Relaxed point defects in Mg10Bi2Te7 (Imm2)

Each is one defect in a periodic cell, named by the atoms that it adds and removes. Nearby atoms may have rearranged, and its site needn't be the most stable one. Unless it was free, the lattice is the bulk crystal's, which may come from another functional.

One Te vacancy (Bi8Mg40Te27), relaxed in r2SCAN+rVV10:
75
Lattice="0 0 13.1076 0 -13.7853 13.1076 13.8326 0 13.1076" pbc="T T T"
Te 0 -2.288 4.909
Mg 2.358 -2.36 6.541
Te 2.263 -4.622 8.183
Bi 2.345 -0.05 8.19
Te 6.916 -0.014 8.177
Mg 0 -9.203 9.758
Mg 0 -4.617 9.816
Mg 0 -0.034 9.799
Mg 4.643 0.001 9.828
Mg 9.189 0.001 9.828
Mg 4.493 -4.554 9.87
Te 0 -6.927 11.43
Bi 4.548 -6.937 11.431
Te 0 -11.494 11.513
Te 4.613 -2.27 11.481
Te 9.219 -2.27 11.481
Te 0 -2.304 11.565
Mg 6.916 -2.275 13.05
Mg 2.269 -6.874 13.09
Mg 2.398 -2.265 13.207
Mg 11.435 -2.265 13.207
Mg 0 -13.778 13.308
Te 2.295 -9.175 14.713
Te 2.267 -4.603 14.72
Te 6.916 -0.008 14.709
Te 6.916 -4.607 14.754
Mg 0 -8.93 16.198
Mg 0 -4.577 16.349
Mg 4.519 -9.226 16.421
Mg 4.51 -4.56 16.385
Mg 9.322 -4.56 16.385
Mg 4.677 -0.017 16.393
Mg 9.156 -0.017 16.393
Mg 6.916 -6.894 16.498
Mg 0 -13.427 16.628
Te 4.633 -11.512 18.001
Te 0 -6.868 18.027
Bi 4.559 -6.882 18.025
Bi 9.273 -6.882 18.025
Te 4.642 -2.301 18.006
Te 9.191 -2.301 18.006
Mg 2.3 -11.584 19.554
Mg 6.916 -11.537 19.622
Mg 6.916 -6.872 19.633
Mg 11.475 -2.36 19.648
Mg 6.916 -2.279 19.615
Mg 0 -13.667 19.687
Mg 2.277 -6.914 19.691
Mg 11.555 -6.914 19.691
Te 2.229 -9.28 21.18
Te 11.604 -9.28 21.18
Te 6.916 -9.211 21.313
Te 11.57 -4.622 21.291
Bi 11.488 -0.05 21.298
Te 6.916 -4.568 21.368
Mg 4.472 -9.257 22.88
Mg 9.361 -9.257 22.88
Mg 6.916 -6.909 23.035
Mg 9.339 -4.554 22.978
Te 4.645 -11.494 24.542
Te 9.188 -11.494 24.542
Bi 9.285 -6.937 24.539
Mg 2.415 -11.474 26.224
Mg 6.916 -11.522 26.157
Mg 11.417 -11.474 26.224
Mg 6.916 -6.933 26.159
Mg 11.564 -6.874 26.197
Te 11.538 -9.175 27.821
Te 11.566 -4.603 27.828
Te 6.916 -9.221 27.899
Bi 2.306 -13.705 27.984
Bi 11.527 -13.705 27.984
Mg 9.314 -9.226 29.529
Te 9.2 -11.512 31.108
Mg 11.532 -11.584 32.661
